Relaxed structures from a DFT study of an O vacancy near the interface of Al2O3 on Si(001)

They can include metastable forms and reference structures, such as a clean host or a free molecule. Learned potentials proposed many of the starting structures, and made any amorphous part.

A periodic cell (Al54H4O92Si104, charge +1, net moment 1 μB), relaxed in HSE06:
254
Lattice="10.8885 0 0 0 10.8885 0 0.0498 0.3116 31.9149" pbc="T T T"
O 4.089 7.11 0.11
Si 0.255 5.379 0.54
Si 6.05 10.434 0.53
Si 8.401 2.583 0.569
Si 2.61 3.257 0.634
Si 5.151 5.942 0.565
Si 10.719 0.449 0.693
Si 3.098 8.278 0.697
Si 7.783 8.781 0.653
Si 1.456 6.987 1.821
Si 6.862 6.989 1.846
Si 6.906 1.345 1.863
Si 1.462 1.61 1.916
Si 9.644 4.148 1.876
Si 9.535 9.703 1.901
Si 4.122 4.377 1.993
Si 4.354 9.688 2.009
Si 5.543 2.849 3.142
Si 8.274 5.599 3.144
Si 2.888 0.199 3.199
Si 0.081 8.324 3.175
Si 0.07 2.866 3.338
Si 2.743 5.672 3.337
Si 8.252 0.142 3.358
Si 5.59 8.273 3.375
Si 6.912 4.223 4.515
Si 1.475 9.698 4.523
Si 4.203 1.547 4.592
Si 9.615 6.958 4.556
Si 9.623 1.498 4.678
Si 1.433 4.253 4.661
Si 4.165 6.964 4.677
Si 6.931 9.643 4.705
Si 5.558 5.558 5.934
Si 0.132 0.125 5.952
Si 5.541 0.162 5.973
Si 2.829 2.877 5.964
Si 8.247 2.893 5.953
Si 0.07 5.619 5.973
Si 8.303 8.281 6.001
Si 2.804 8.355 5.958
Si 1.476 1.492 7.318
Si 6.915 1.517 7.327
Si 4.205 4.219 7.31
Si 9.613 4.237 7.321
Si 6.913 6.915 7.319
Si 1.463 6.971 7.317
Si 4.174 9.684 7.325
Si 9.674 9.659 7.321
Si 2.848 5.591 8.648
Si 2.819 0.131 8.691
Si 8.302 0.138 8.656
Si 0.095 2.855 8.657
Si 5.549 2.869 8.677
Si 8.27 5.575 8.693
Si 0.123 8.317 8.691
Si 5.549 8.301 8.656
Si 4.201 1.486 10.01
Si 9.643 1.489 10.05
Si 1.48 4.217 9.989
Si 6.913 4.215 10.045
Si 4.207 6.933 10.034
Si 9.645 6.954 10.018
Si 6.942 9.652 10.001
Si 1.47 9.657 10.071
Si 5.593 0.141 11.339
Si 2.827 2.833 11.338
Si 0.135 5.596 11.335
Si 0.103 0.123 11.434
Si 8.25 2.836 11.396
Si 5.597 5.602 11.408
Si 2.839 8.273 11.397
Si 8.281 8.288 11.385
Si 9.627 4.262 12.65
Si 4.22 4.172 12.657
Si 4.269 9.641 12.664
Si 1.503 1.492 12.752
Si 6.901 1.464 12.786
Si 1.477 6.902 12.761
Si 6.973 6.948 12.813
Si 9.604 9.631 12.781
Si 0.064 2.914 13.977
Si 2.896 5.484 14.021
Si 2.941 10.968 14.025
Si 5.523 2.863 14.104
Si 8.362 5.552 14.149
Si 0.084 8.252 14.116
Si 5.595 8.358 14.112
Si 8.215 10.962 14.169
Si 9.636 1.533 15.335
Si 4.254 6.879 15.32
Si 1.551 9.62 15.332
Si 1.49 4.153 15.361
Si 4.167 1.492 15.495
Si 6.938 4.172 15.457
Si 9.683 6.909 15.603
Si 6.851 9.665 15.671
Si 0.566 0.549 16.363
Si 2.221 2.255 16.557
Si 2.744 8.066 16.616
Si 5.861 5.85 16.696
Si 8.158 2.636 16.781
Si 0.552 5.768 16.753
Si 8.107 8.089 16.942
Si 5.697 0.487 16.984
O 1.612 6.973 17.125
O 6.972 6.929 17.263
O 7.12 1.38 17.385
H 0.2 0.296 17.788
O 3.6 8.64 17.844
H 5.225 5.259 17.909
O 8.767 3.331 18.095
O 2.217 2.332 18.222
O 0.422 5.048 18.231
O 8.747 8.708 18.279
O 5.241 0.553 18.621
Al 1.674 0.821 19.28
Al 7.083 0.881 19.279
Al 1.011 3.608 19.256
O 1.467 10.011 19.354
Al 3.669 8.202 19.503
O 8.816 0.589 19.59
O 0.423 1.997 19.714
Al 8.174 3.702 19.689
O 2.416 4.652 19.676
O 7.843 5.471 19.826
Al 1.055 6.019 19.821
O 5.301 7.374 19.771
Al 8.678 9.594 19.794
O 6.83 2.535 19.877
O 6.922 10.037 19.896
O 2.163 7.446 20.049
Al 6.158 5.912 20.224
O 10.594 7.156 20.165
Al 4.523 0.26 20.284
O 5.227 4.449 20.276
Al 0.786 8.75 20.395
O 2.956 1.037 20.53
O 4.357 9.461 20.549
Al 9.906 1.505 20.624
O 0.196 4.642 20.631
Al 9.017 6.577 20.757
Al 6.07 8.73 20.782
O 10.087 9.571 20.821
Al 3.611 4.408 20.857
O 9.185 3.075 20.979
O 7.955 8.027 21.024
Al 5.783 2.893 21.306
O 5.674 0.959 21.523
O 4.001 2.953 21.831
O 6.079 6.351 21.938
O 10.628 0.835 22.038
Al 2.633 1.817 22.122
Al 10.188 4.253 22.145
O 3.205 5.492 22.214
O 1.26 9.116 22.159
O 8.896 5.594 22.254
O 6.868 3.761 22.402
O 1.376 3.038 22.517
O 6.218 9.161 22.527
Al 10.527 9.961 22.555
Al 4.584 6.409 22.87
Al 8.005 8.474 22.867
Al 6.511 10.963 22.948
Al 1.957 4.591 23.178
O 0.451 5.457 23.184
Al 7.161 5.519 23.222
O 9.818 8.277 23.194
O 8.209 10.312 23.218
O 2.082 0.709 23.338
O 3.923 7.97 23.258
O 9.758 2.933 23.467
Al 2.296 8.672 23.455
Al 0.27 1.66 23.603
Al 7.972 2.979 23.571
O 6.932 1.614 23.964
Al 10.725 6.949 24.003
O 7.512 7.185 24.017
O 5.389 5.531 24.131
O 5.34 10.761 24.303
O 10.549 10.826 24.255
Al 4.747 9.121 24.419
O 2.943 4.088 24.523
O 7.861 4.419 24.584
O 1.338 7.743 24.596
O 3.024 9.586 24.866
Al 8.936 10.572 24.857
Al 5.294 1.525 24.993
Al 4.663 4.228 24.951
Al 2.212 0.443 25.122
O 1.031 1.992 25.31
O 3.562 1.599 25.435
O 10.131 6.224 25.487
Al 7.267 7.735 25.721
O 5.561 8.296 25.736
O 8.36 9.143 25.709
Al 8.776 5.176 25.827
Al 2.259 3.123 25.925
Al 1.916 8.452 26.215
O 8.501 0.66 26.286
O 1.364 10.268 26.452
O 5.853 2.046 26.622
O 1.727 4.902 26.569
O 7.593 6.193 26.583
O 4.414 4.46 26.686
O 3.346 7.403 26.904
O 9.82 4.335 26.994
Al 0.25 5.771 27.019
O 0.706 7.563 27.221
Al 7.326 1.436 27.301
Al 3.173 5.662 27.263
Al 8.153 9.814 27.413
Al 5.043 8.117 27.53
O 2.81 2.716 27.591
Al 4.663 2.869 27.74
O 7.152 8.369 27.731
Al 0.353 10.913 27.76
O 9.876 9.771 27.976
Al 9.653 3.053 28.133
O 7.945 2.715 28.288
Al 7.509 6.699 28.303
O 7 10.941 28.299
O 10.552 1.559 28.409
O 5.587 6.627 28.448
O 4.596 9.48 28.444
Al 10.577 8.196 28.53
O 9.313 7.017 28.672
O 4.412 1.396 28.915
Al 2.668 1.619 28.937
O 0.485 5.437 28.862
O 1.755 11.013 28.939
O 5.551 3.804 29.016
O 3.198 5.266 29.078
Al 5.4 10.787 29.189
O 7.912 5.276 29.369
Al 4.936 5.403 29.505
Al 7.211 3.7 29.612
Al 9.719 5.528 29.693
O 9.972 3.599 29.79
Al 1.698 4.559 29.766
O 1.634 2.745 29.928
O 0.557 8.639 29.899
Al 10.853 2.069 30.204
Al 1.437 9.977 30.362
O 5.726 10.907 30.895
O 0.433 0.446 31.063
O 5.537 5.505 31.103
O 7.551 3.198 31.206
H 8.252 8.723 31.185
O 10.243 6.107 31.251
H 3.49 2.98 31.471
O 2.654 9.617 31.484
O 1.597 4.7 31.675
O 9.789 1.968 31.892

A periodic cell (Al54H4O92Si104), relaxed in HSE06:
254
Lattice="10.8885 0 0 0 10.8885 0 0.0498 0.3116 31.9149" pbc="T T T"
O 9.712 1.7 0.007
O 1.437 4.275 0.087
O 4.019 7.114 0.142
Si 5.094 5.945 0.547
Si 5.992 10.438 0.522
Si 8.361 2.614 0.596
Si 0.221 5.319 0.562
Si 10.681 0.475 0.707
Si 2.547 3.212 0.721
Si 3.013 8.273 0.716
Si 7.731 8.783 0.666
Si 1.38 6.976 1.834
Si 6.864 1.346 1.862
Si 9.568 4.181 1.917
Si 6.8 6.99 1.853
Si 9.492 9.714 1.901
Si 1.424 1.574 1.985
Si 4.106 4.355 1.995
Si 4.293 9.688 2.008
Si 2.842 0.174 3.244
Si 5.519 2.853 3.161
Si 8.204 5.611 3.179
Si 0.037 8.333 3.188
Si 2.716 5.673 3.325
Si 8.211 0.148 3.361
Si 0.014 2.873 3.352
Si 5.537 8.281 3.378
Si 4.169 1.548 4.604
Si 6.868 4.223 4.55
Si 9.569 6.968 4.569
Si 1.432 9.683 4.558
Si 9.579 1.503 4.694
Si 1.401 4.257 4.658
Si 4.121 6.962 4.684
Si 6.889 9.647 4.708
Si 0.092 0.131 5.968
Si 5.508 0.167 5.986
Si 2.792 2.882 5.972
Si 8.212 2.896 5.978
Si 0.039 5.624 5.974
Si 5.512 5.564 5.953
Si 2.768 8.345 5.981
Si 8.261 8.291 6.013
Si 1.443 1.497 7.329
Si 6.881 1.519 7.346
Si 4.165 4.222 7.326
Si 9.588 4.242 7.331
Si 6.877 6.919 7.332
Si 1.427 6.966 7.336
Si 4.143 9.685 7.336
Si 9.637 9.664 7.337
Si 2.79 0.137 8.7
Si 8.272 0.144 8.675
Si 0.069 2.862 8.671
Si 5.517 2.876 8.691
Si 2.814 5.592 8.668
Si 8.243 5.581 8.701
Si 0.091 8.322 8.703
Si 5.519 8.306 8.671
Si 4.173 1.49 10.023
Si 1.452 4.22 10.01
Si 4.179 6.937 10.048
Si 9.617 6.959 10.031
Si 6.915 9.656 10.018
Si 9.618 1.496 10.064
Si 6.889 4.22 10.055
Si 1.444 9.662 10.081
Si 0.083 0.13 11.447
Si 5.569 0.149 11.352
Si 2.805 2.838 11.354
Si 8.228 2.845 11.41
Si 0.109 5.605 11.351
Si 5.577 5.609 11.42
Si 2.814 8.279 11.409
Si 8.26 8.294 11.4
Si 4.203 4.177 12.668
Si 9.607 4.27 12.667
Si 4.247 9.646 12.675
Si 1.486 1.495 12.767
Si 6.882 1.47 12.797
Si 1.454 6.91 12.776
Si 6.953 6.954 12.827
Si 9.589 9.637 12.795
Si 0.052 2.923 13.989
Si 2.88 5.493 14.027
Si 2.927 10.974 14.041
Si 5.507 2.869 14.116
Si 0.071 8.266 14.138
Si 5.577 8.368 14.123
Si 8.344 5.563 14.167
Si 8.201 10.97 14.18
Si 9.626 1.54 15.343
Si 4.235 6.891 15.327
Si 1.485 4.159 15.369
Si 1.542 9.633 15.358
Si 4.162 1.493 15.509
Si 6.921 4.178 15.469
Si 9.667 6.922 15.621
Si 6.838 9.672 15.682
Si 0.55 0.56 16.386
Si 2.222 2.26 16.575
Si 2.744 8.082 16.642
Si 5.835 5.854 16.701
Si 8.152 2.644 16.787
Si 0.549 5.784 16.75
Si 5.702 0.497 17.005
Si 8.081 8.097 16.962
O 1.603 6.991 17.14
O 6.946 6.934 17.267
O 7.121 1.389 17.393
H 0.173 0.29 17.801
H 5.187 5.27 17.907
O 3.618 8.636 17.867
O 8.778 3.353 18.082
O 2.271 2.337 18.235
O 0.429 5.055 18.215
O 8.697 8.723 18.303
O 5.261 0.549 18.645
Al 1.707 0.841 19.306
Al 7.087 0.894 19.318
Al 1.032 3.638 19.257
O 1.502 10.032 19.349
Al 3.688 8.229 19.539
O 8.817 0.601 19.594
O 2.44 4.695 19.648
O 0.432 2.019 19.668
Al 8.197 3.724 19.683
O 7.867 5.494 19.811
Al 1.073 6.058 19.805
O 5.318 7.406 19.811
Al 8.669 9.607 19.828
O 6.845 2.567 19.857
O 6.92 10.052 19.979
O 10.605 7.183 20.147
O 2.178 7.478 20.073
Al 6.194 5.949 20.241
Al 4.559 0.272 20.322
O 5.269 4.488 20.265
Al 0.806 8.796 20.425
O 2.985 1.035 20.555
Al 9.931 1.522 20.608
O 0.21 4.676 20.592
O 4.371 9.479 20.605
Al 3.644 4.442 20.826
Al 9.041 6.586 20.754
O 10.106 9.585 20.798
Al 6.077 8.734 20.872
O 9.21 3.09 20.967
O 7.945 8.017 21.052
Al 5.814 2.914 21.3
O 5.75 0.988 21.523
O 4.041 2.975 21.765
O 10.699 0.869 22.001
O 6.11 6.35 21.959
Al 2.675 1.868 22.118
Al 10.257 4.297 22.121
O 3.25 5.502 22.2
O 8.92 5.585 22.23
O 1.259 9.192 22.179
O 1.435 3.102 22.413
O 6.913 3.689 22.431
Al 10.42 10.008 22.566
O 6.173 9.187 22.656
Al 4.612 6.407 22.902
Al 8.107 8.415 22.888
O 8.368 10.199 22.905
Al 6.659 10.997 22.901
O 0.513 5.502 23.141
Al 2 4.609 23.152
Al 7.175 5.486 23.241
O 3.943 7.977 23.221
O 9.893 8.223 23.172
O 2.125 0.835 23.394
O 9.909 3.039 23.433
Al 2.336 8.71 23.43
Al 8.135 2.969 23.523
Al 0.304 1.695 23.59
O 7.641 1.346 23.907
Al 10.805 6.957 23.997
O 7.561 7.154 24.012
O 5.409 5.475 24.125
O 10.464 10.949 24.237
Al 4.867 9.225 24.257
O 5.429 10.944 24.262
O 2.929 4.065 24.507
O 7.927 4.39 24.551
O 1.405 7.762 24.587
Al 8.757 10.917 24.699
Al 4.74 4.028 24.792
O 3.091 9.671 24.779
Al 5.063 1.602 25.079
Al 2.165 0.441 25.155
O 0.998 2.032 25.335
O 10.188 6.233 25.474
O 8.207 9.375 25.492
O 5.592 8.376 25.642
Al 7.305 7.817 25.678
O 3.416 1.544 25.788
Al 8.812 5.184 25.783
Al 2.276 3.123 25.927
Al 1.96 8.466 26.185
O 8.565 0.739 26.389
O 1.362 10.244 26.42
O 7.626 6.217 26.502
O 4.421 4.358 26.58
O 1.774 4.92 26.602
O 5.815 1.972 26.687
O 3.418 7.441 26.777
O 9.818 4.293 26.931
Al 0.251 5.803 27.009
Al 3.318 5.705 27.076
O 0.791 7.571 27.227
Al 7.304 1.445 27.343
Al 8.193 9.905 27.274
Al 5.074 8.161 27.413
O 7.288 8.387 27.594
Al 0.329 10.921 27.708
O 2.669 2.91 27.785
Al 4.683 2.896 27.75
O 9.89 9.745 27.873
Al 9.61 3.023 28.082
Al 7.58 6.707 28.216
O 7.901 2.741 28.305
O 5.644 6.677 28.34
O 7.018 10.923 28.312
O 10.562 1.565 28.397
O 4.633 9.481 28.387
O 9.423 6.923 28.537
Al 10.59 8.203 28.478
O 0.503 5.291 28.762
O 4.372 1.401 28.878
Al 1.874 4.231 28.912
O 3.276 5.332 28.875
O 1.726 10.972 28.921
Al 2.643 1.564 28.988
O 5.556 3.847 29.011
Al 5.409 10.788 29.159
O 7.924 5.328 29.354
Al 4.961 5.482 29.426
Al 7.223 3.757 29.625
Al 9.787 5.469 29.664
O 9.889 3.573 29.752
O 1.617 2.732 29.945
O 0.435 8.666 29.915
Al 10.827 2.119 30.217
Al 1.35 9.979 30.375
O 5.668 10.915 30.883
O 5.502 5.595 31.047
O 0.393 0.481 31.069
O 7.514 3.26 31.236
O 10.265 6.055 31.225
H 8.204 8.719 31.201
O 2.572 9.603 31.489
H 3.403 2.899 31.556
